Relaxed structures: R3c BiFeO3(11-20) on F-43m ZnSe(110)

1 cell of BiFeO3(11-20) on 2 of ZnSe(110), with [1-10-1] along [001]; the film is strained by +1.6% and +0.8% in the plane and −0.7% along its normal. The learned potential PET-MAD placed the film on the substrate, for up to three pairs of terminations. DFT then relaxed up to 6 Å on each side of the interface, with the rest of the substrate held and the rest of the film rigid, and the same atoms of each slab alone.

The interface (14 Bi, 14 Fe, 42 O, 20 Se and 20 Zn atoms), relaxed in r2SCAN+rVV10:
110
Lattice="0 5.6447 0 -7.9828 0 0 0 0 51.84" pbc="T T F"
Se -3.995 4.357 6.769
Se -0.003 4.357 6.769
Zn -5.992 3.236 7.401
Zn -2 3.236 7.401
Zn -3.991 5.633 8.838
Zn 0.001 5.633 8.838
Se -5.988 1.408 8.939
Se -1.996 1.408 8.939
Zn -5.986 2.833 10.937
Zn -1.994 2.833 10.937
Se -3.991 4.252 10.894
Se 0 4.252 10.894
Zn -3.991 0 12.907
Zn 0 0 12.907
Se -5.987 1.411 12.907
Se -1.996 1.411 12.907
Zn -5.987 2.822 14.903
Zn -1.996 2.822 14.903
Se -3.991 4.234 14.903
Se 0 4.234 14.903
Zn -3.991 0 16.898
Zn 0 0 16.898
Se -5.987 1.411 16.898
Se -1.996 1.411 16.898
Zn -5.987 2.822 18.894
Zn -1.996 2.822 18.894
Se -3.991 4.234 18.894
Se 0 4.234 18.894
Zn -7.954 0.048 20.832
Se -5.97 1.444 20.924
Se -2.017 1.382 20.871
Zn -4.025 5.627 20.902
Se -7.969 4.18 22.724
Zn -2.007 2.862 22.804
Se -4.014 4.229 22.93
Zn -5.99 2.788 23.01
Zn -0.221 0.005 24.588
Zn -3.905 0.094 24.818
Se -6.115 1.23 24.935
Se -2.028 1.636 24.886
O -1.066 4.498 25.897
O -5.996 3.946 26.302
O -3.749 5.267 26.764
Bi -7.884 3.14 27.039
Bi -4.142 3.041 27.167
Fe -1.892 5.388 27.386
Fe -5.815 5.529 27.416
O -7.669 5.259 27.905
O -2.085 3.743 28.353
O -5.287 1.395 28.471
O -5.2 4.162 28.798
O -1.876 0.952 28.876
O -7.705 2.501 29.663
Fe -5.811 2.758 30.014
Fe -1.811 2.769 29.97
Bi -3.938 0.274 30.101
Bi -0.014 0.278 30.08
O -3.71 2.474 30.427
O -5.833 0.997 31.127
O -1.39 4.176 31.253
O -1.436 1.374 31.536
O -5.842 3.834 31.631
O -3.736 5.307 32.412
Bi -4.055 3.069 32.763
Bi -0.064 3.07 32.773
Fe -5.841 5.577 32.767
Fe -1.85 5.577 32.767
O -7.726 5.306 33.122
O -1.853 3.833 33.901
O -5.403 1.313 34.035
O -5.402 4.133 34.258
O -1.851 1.012 34.391
O -7.727 2.484 35.172
Bi -4.055 0.248 35.532
Bi -0.064 0.246 35.522
Fe -5.842 2.754 35.527
Fe -1.849 2.754 35.527
O -3.735 2.483 35.882
O -5.844 1.011 36.661
O -1.411 4.135 36.795
O -1.411 1.311 37.017
O -5.842 3.834 37.151
O -3.736 5.307 37.932
Bi -4.055 3.069 38.282
Bi -0.064 3.07 38.292
Fe -5.841 5.577 38.286
Fe -1.85 5.577 38.287
O -7.726 5.306 38.642
O -1.853 3.833 39.421
O -5.403 1.313 39.555
O -5.409 4.157 39.756
O -1.816 1.008 39.899
O -7.657 2.458 40.608
Bi -7.88 0.294 40.901
Bi -3.987 0.265 40.984
Fe -1.851 2.721 41.024
Fe -5.774 2.775 41.066
O -3.738 2.48 41.337
O -5.834 0.976 42.197
O -1.187 4.065 42.205
O -1.319 1.423 42.546
O -6.035 3.77 42.653
O -3.548 5.303 43.165
Fe -1.711 5.464 43.488
Fe -6.068 5.452 43.622
Bi -0.144 3.103 43.868
Bi -4.002 3.431 44.142
O -7.862 5.351 44.093
O -1.964 3.982 44.771
O -5.262 4.78 45.112

The strained slab of R3c BiFeO3(11-20) alone (14 Bi, 14 Fe and 42 O atoms), relaxed in r2SCAN+rVV10:
70
Lattice="0 5.6447 0 -7.9828 0 0 0 0 33.6" pbc="T T F"
O -1.226 4.669 7.165
O -5.961 3.927 7.53
Bi -7.952 3.393 8.209
O -3.849 5.423 8.152
Bi -4.136 3.108 8.449
Fe -2.043 5.464 8.621
Fe -5.681 5.524 8.759
O -7.561 5.301 9.152
O -5.298 1.506 9.7
O -2.113 3.842 9.672
O -1.864 1.022 10.125
O -5.162 4.166 10.093
O -7.715 2.537 10.954
Fe -1.795 2.817 11.231
Bi -0.035 0.315 11.309
Fe -5.829 2.76 11.284
Bi -3.884 0.318 11.416
O -3.701 2.495 11.719
O -5.827 0.999 12.377
O -1.385 4.199 12.535
O -1.449 1.383 12.804
O -5.833 3.841 12.896
O -3.727 5.314 13.677
Bi -4.046 3.075 14.027
Bi -0.054 3.077 14.037
Fe -5.832 5.583 14.031
Fe -1.841 5.583 14.032
O -7.718 5.313 14.387
O -1.843 3.84 15.166
O -5.394 1.32 15.3
O -5.393 4.14 15.522
O -1.842 1.018 15.656
O -7.718 2.491 16.437
Bi -4.046 0.254 16.797
Bi -0.055 0.253 16.787
Fe -5.833 2.761 16.792
Fe -1.84 2.761 16.791
O -3.726 2.49 17.147
O -5.835 1.018 17.926
O -1.402 4.142 18.06
O -1.402 1.318 18.282
O -5.833 3.841 18.416
O -3.727 5.314 19.197
Bi -4.046 3.075 19.547
Bi -0.054 3.077 19.557
Fe -5.832 5.583 19.551
Fe -1.841 5.583 19.552
O -7.718 5.313 19.907
O -1.843 3.84 20.686
O -5.394 1.32 20.82
O -5.4 4.164 21.021
O -1.807 1.014 21.163
O -7.648 2.465 21.872
Bi -7.871 0.301 22.165
Bi -3.978 0.272 22.249
Fe -1.842 2.727 22.289
Fe -5.765 2.782 22.331
O -3.728 2.486 22.602
O -5.825 0.983 23.462
O -1.178 4.072 23.47
O -1.31 1.429 23.811
O -6.026 3.777 23.918
O -3.539 5.31 24.43
Fe -1.702 5.471 24.753
Fe -6.059 5.459 24.887
Bi -0.135 3.109 25.133
Bi -3.993 3.438 25.406
O -7.853 5.358 25.357
O -1.955 3.989 26.036
O -5.253 4.786 26.377

The interface (14 Bi, 14 Fe, 42 O, 20 Se and 20 Zn atoms), relaxed in r2SCAN+rVV10:
110
Lattice="0 5.6447 0 -7.9828 0 0 0 0 51.84" pbc="T T F"
Se -3.995 4.357 6.684
Se -0.003 4.357 6.684
Zn -5.992 3.236 7.316
Zn -2 3.236 7.316
Zn -3.991 5.633 8.753
Zn 0.001 5.633 8.753
Se -5.988 1.408 8.854
Se -1.996 1.408 8.854
Se -3.991 4.252 10.809
Se 0 4.252 10.809
Zn -5.986 2.833 10.852
Zn -1.994 2.833 10.852
Zn -3.991 0 12.822
Zn 0 0 12.822
Se -5.987 1.411 12.822
Se -1.996 1.411 12.822
Zn -5.987 2.822 14.818
Zn -1.996 2.822 14.818
Se -3.991 4.234 14.818
Se 0 4.234 14.818
Zn -3.991 0 16.814
Zn 0 0 16.814
Se -5.987 1.411 16.814
Se -1.996 1.411 16.814
Zn -5.987 2.822 18.809
Zn -1.996 2.822 18.809
Se -3.991 4.234 18.809
Se 0 4.234 18.809
Zn -4.004 0.035 20.762
Se -6.01 1.408 20.802
Se -1.98 1.393 20.785
Zn -7.978 5.613 20.842
Zn -1.981 2.854 22.738
Se -4.013 4.176 22.664
Zn -6.019 2.784 22.821
Se -7.969 4.241 22.895
Zn -3.882 5.591 24.588
Se -1.963 1.444 24.697
Se -5.909 1.32 24.792
Zn -0.013 5.446 25.06
O -3.467 4.336 26.032
O -6.738 4.164 26.296
Bi -5.038 3.069 26.888
O -0.757 0.061 27.022
Bi -0.995 2.245 27.354
Fe -2.946 5.325 27.575
Fe -6.849 5.463 27.718
O -4.887 5.32 28.016
O -7.078 1.599 28.438
O -2.538 1.276 28.611
O -2.419 3.957 28.741
O -7.045 4.36 29.252
O -4.847 2.796 29.887
Fe -6.861 2.48 30.143
Fe -2.968 2.483 30.125
Bi -1.08 4.946 30.279
Bi -5.063 4.976 30.326
O -0.835 2.772 30.551
O -6.504 1.066 31.421
O -2.972 4.194 31.356
O -2.954 1.404 31.8
O -6.494 3.85 31.755
O -0.848 5.575 32.581
Bi -5.158 2.168 32.942
Bi -1.167 2.169 32.932
Fe -6.945 5.306 32.937
Fe -2.953 5.306 32.936
O -4.838 5.577 33.292
O -6.947 1.404 34.071
O -2.514 3.925 34.204
O -2.514 1.104 34.427
O -6.945 4.226 34.56
O -4.839 2.753 35.341
Fe -6.944 2.483 35.696
Fe -2.953 2.483 35.697
Bi -5.158 4.991 35.692
Bi -1.167 4.99 35.702
O -0.847 2.754 36.051
O -2.956 4.227 36.831
O -6.506 1.102 36.964
O -6.506 3.927 37.187
O -2.954 1.404 37.32
O -0.848 5.575 38.101
Bi -5.158 2.168 38.461
Bi -1.167 2.169 38.451
Fe -6.945 5.306 38.456
Fe -2.953 5.306 38.456
O -4.838 5.577 38.811
O -6.947 1.404 39.59
O -2.514 3.925 39.724
O -2.496 1.074 39.953
O -6.97 4.217 40.053
O -4.752 2.688 40.725
Bi -4.989 4.87 41.036
Fe -6.981 2.399 41.241
Bi -1.107 4.944 41.172
Fe -2.922 2.364 41.314
O -0.883 2.748 41.588
O -3.043 4.159 42.341
O -6.204 3.736 42.509
O -6.561 1.122 42.626
O -3.299 1.333 42.931
O -0.625 5.011 43.47
Fe -6.792 4.953 43.832
Fe -3.366 5.322 43.845
Bi -5.323 2.189 44.033
Bi -1.202 3.109 44.311
O -5.168 5.605 44.482
O -7.124 3.408 44.975
O -2.617 4.398 45.196

The strained slab of R3c BiFeO3(11-20) alone (14 Bi, 14 Fe and 42 O atoms), relaxed in r2SCAN+rVV10:
70
Lattice="0 5.6447 0 -7.9828 0 0 0 0 33.6" pbc="T T F"
O -2.992 3.183 7.33
O -7.19 5.579 7.353
O -6.082 2.734 7.782
Bi -0.127 1.676 7.952
Bi -4.241 1.699 8.156
Fe -6.281 4.457 8.443
Fe -2.794 4.513 8.522
O -1.806 0.442 8.924
O -4.571 4.896 9.05
O -7.34 1.26 9.903
O -1.997 3.665 9.94
O -7.066 4.181 10.169
O -4.253 1.99 10.322
Bi -0.835 5.404 10.837
Fe -7.094 2.584 11.32
Fe -2.799 2.677 11.364
Bi -5.042 5.295 11.383
O -0.881 2.49 11.833
O -3.296 4.218 12.397
O -6.385 1.119 12.489
O -6.397 3.893 12.703
O -2.953 1.397 12.904
O -0.847 5.569 13.685
Bi -5.157 2.161 14.046
Bi -1.166 2.162 14.036
Fe -6.944 5.299 14.041
Fe -2.952 5.299 14.04
O -4.837 5.57 14.396
O -6.946 1.398 15.175
O -2.513 3.918 15.308
O -2.513 1.098 15.531
O -6.944 4.22 15.664
O -4.838 2.747 16.445
Fe -6.943 2.477 16.8
Fe -2.952 2.477 16.8
Bi -5.157 4.985 16.796
Bi -1.166 4.983 16.805
O -0.846 2.748 17.155
O -2.955 4.22 17.934
O -6.505 1.096 18.068
O -6.505 3.92 18.291
O -2.953 1.397 18.424
O -0.847 5.569 19.205
Bi -5.157 2.161 19.565
Bi -1.166 2.162 19.555
Fe -6.944 5.299 19.56
Fe -2.952 5.299 19.56
O -4.837 5.57 19.915
O -6.946 1.398 20.694
O -2.513 3.918 20.828
O -2.495 1.068 21.057
O -6.969 4.211 21.156
O -4.751 2.682 21.829
Bi -4.988 4.864 22.14
Fe -6.98 2.392 22.345
Bi -1.106 4.937 22.276
Fe -2.921 2.357 22.418
O -0.882 2.741 22.692
O -3.042 4.152 23.445
O -6.203 3.729 23.613
O -6.56 1.116 23.73
O -3.298 1.327 24.035
O -0.624 5.005 24.573
Fe -6.791 4.946 24.936
Fe -3.365 5.315 24.949
Bi -5.322 2.183 25.137
Bi -1.2 3.102 25.415
O -5.167 5.599 25.586
O -7.123 3.402 26.079
O -2.616 4.392 26.3

The interface (14 Bi, 14 Fe, 42 O, 20 Se and 20 Zn atoms), relaxed in r2SCAN+rVV10:
110
Lattice="0 5.6447 0 -7.9828 0 0 0 0 51.84" pbc="T T F"
Se -3.995 4.357 6.516
Se -0.003 4.357 6.516
Zn -5.992 3.236 7.149
Zn -2 3.236 7.149
Zn -3.991 5.633 8.585
Zn 0.001 5.633 8.585
Se -5.988 1.408 8.686
Se -1.996 1.408 8.686
Se -3.991 4.252 10.641
Se 0 4.252 10.641
Zn -5.986 2.833 10.685
Zn -1.994 2.833 10.685
Zn -3.991 0 12.655
Zn 0 0 12.655
Se -5.987 1.411 12.655
Se -1.996 1.411 12.655
Zn -5.987 2.822 14.65
Zn -1.996 2.822 14.65
Se -3.991 4.234 14.65
Se 0 4.234 14.65
Zn -3.991 0 16.646
Zn 0 0 16.646
Se -5.987 1.411 16.646
Se -1.996 1.411 16.646
Zn -5.987 2.822 18.642
Zn -1.996 2.822 18.642
Se -3.991 4.234 18.642
Se 0 4.234 18.642
Zn -4.009 0.028 20.621
Se -5.994 1.423 20.628
Se -1.981 1.395 20.6
Zn -7.956 5.633 20.64
Zn -1.998 2.994 22.435
Se -7.927 4.239 22.649
Se -4.039 4.24 22.592
Zn -5.968 2.757 22.667
Se -2.062 1.494 24.306
Zn -0.004 0.196 24.47
Zn -3.939 5.585 24.597
Se -5.887 1.4 24.675
O -0.394 0.022 26.425
O -3.382 5.14 26.419
O -0.198 2.721 26.84
Bi -2.013 1.36 27.054
Bi -6.626 1.458 27.649
Fe -0.046 4.35 27.73
O -6.172 4.576 27.883
Fe -4.31 4.618 27.906
O -0.336 0.727 28.859
O -3.618 3.183 28.889
O -3.938 0.306 29.18
O -0.41 3.639 29.454
O -6.15 2.167 29.95
Fe -4.212 1.8 30.307
Fe -0.32 1.848 30.434
Bi -6.441 4.334 30.544
Bi -2.488 4.354 30.477
O -2.195 2.122 30.88
O -4.376 3.64 31.544
O -7.791 0.471 31.71
O -7.748 3.268 31.965
O -4.284 0.805 32.064
O -2.178 4.976 32.845
Bi -6.488 1.569 33.205
Bi -2.497 1.57 33.195
Fe -4.283 4.707 33.199
Fe -0.292 4.707 33.2
O -6.169 4.977 33.555
O -0.295 0.805 34.334
O -3.845 3.326 34.468
O -3.845 0.505 34.69
O -0.293 3.627 34.824
O -6.17 2.154 35.605
Fe -4.284 1.884 35.96
Fe -0.291 1.884 35.959
Bi -6.489 4.392 35.955
Bi -2.497 4.391 35.965
O -2.177 2.155 36.315
O -4.286 3.628 37.094
O -7.836 0.503 37.227
O -7.836 3.328 37.45
O -4.284 0.805 37.583
O -2.178 4.976 38.364
Bi -6.488 1.569 38.725
Bi -2.497 1.57 38.715
Fe -4.283 4.707 38.719
Fe -0.292 4.707 38.72
O -6.169 4.977 39.075
O -0.295 0.805 39.854
O -3.845 3.326 39.987
O -3.845 0.493 40.166
O -0.317 3.668 40.359
O -6.23 2.12 41.083
Fe -4.37 1.855 41.441
Bi -2.548 4.369 41.428
Fe -0.202 1.859 41.525
Bi -6.485 4.406 41.458
O -2.079 2.158 41.855
O -4.323 3.53 42.495
O -7.76 0.381 42.726
O -4.229 0.733 42.928
O -7.717 3.275 43.043
Bi -2.498 1.364 44.046
O -2.318 4.636 44.03
Fe -0.425 4.649 44.044
Fe -4.111 3.979 44.32
Bi -6.274 1.112 44.572
O -5.441 4.931 45.008
O -3.957 2.381 45.192
O -0.025 0.127 45.385

The strained slab of R3c BiFeO3(11-20) alone (14 Bi, 14 Fe and 42 O atoms), relaxed in r2SCAN+rVV10:
70
Lattice="0 5.6447 0 -7.9828 0 0 0 0 32" pbc="T T F"
O -0.235 0.115 6.433
O -0.144 2.703 6.659
O -2.872 4.938 6.841
Bi -1.967 1.2 7.164
Bi -6.724 1.352 7.537
Fe -0.043 4.266 7.589
O -6.149 4.593 7.875
Fe -4.258 4.594 7.969
O -0.472 0.873 8.824
O -3.674 3.153 8.991
O -3.934 0.316 9.223
O -0.411 3.692 9.374
O -6.204 2.146 9.957
Fe -4.265 1.81 10.331
Fe -0.308 1.909 10.471
Bi -6.441 4.338 10.499
Bi -2.478 4.355 10.503
O -2.178 2.152 10.918
O -4.398 3.671 11.573
O -7.787 0.499 11.706
O -7.764 3.314 11.949
O -4.285 0.849 12.074
O -2.179 5.021 12.855
Bi -6.49 1.613 13.215
Bi -2.498 1.614 13.205
Fe -4.284 4.751 13.209
Fe -0.293 4.751 13.21
O -6.17 5.022 13.565
O -0.296 0.85 14.344
O -3.846 3.37 14.478
O -3.846 0.55 14.7
O -0.294 3.672 14.834
O -6.171 2.199 15.615
Fe -4.285 1.929 15.97
Fe -0.293 1.929 15.969
Bi -6.49 4.437 15.965
Bi -2.498 4.435 15.975
O -2.178 2.2 16.325
O -4.287 3.672 17.104
O -7.837 0.548 17.238
O -7.837 3.372 17.46
O -4.285 0.849 17.593
O -2.179 5.021 18.374
Bi -6.49 1.613 18.735
Bi -2.498 1.614 18.725
Fe -4.284 4.751 18.729
Fe -0.293 4.751 18.73
O -6.17 5.022 19.085
O -0.296 0.85 19.864
O -3.846 3.37 19.997
O -3.846 0.537 20.176
O -0.319 3.712 20.369
O -6.231 2.165 21.093
Bi -2.549 4.413 21.438
Fe -4.371 1.899 21.451
Fe -0.203 1.903 21.535
Bi -6.487 4.45 21.468
O -2.08 2.202 21.865
O -4.324 3.575 22.505
O -7.761 0.425 22.736
O -4.231 0.777 22.938
O -7.719 3.32 23.053
O -2.32 4.681 24.04
Bi -2.5 1.408 24.056
Fe -0.426 4.694 24.055
Fe -4.112 4.023 24.33
Bi -6.276 1.157 24.582
O -5.442 4.975 25.018
O -3.959 2.426 25.202
O -0.026 0.172 25.395
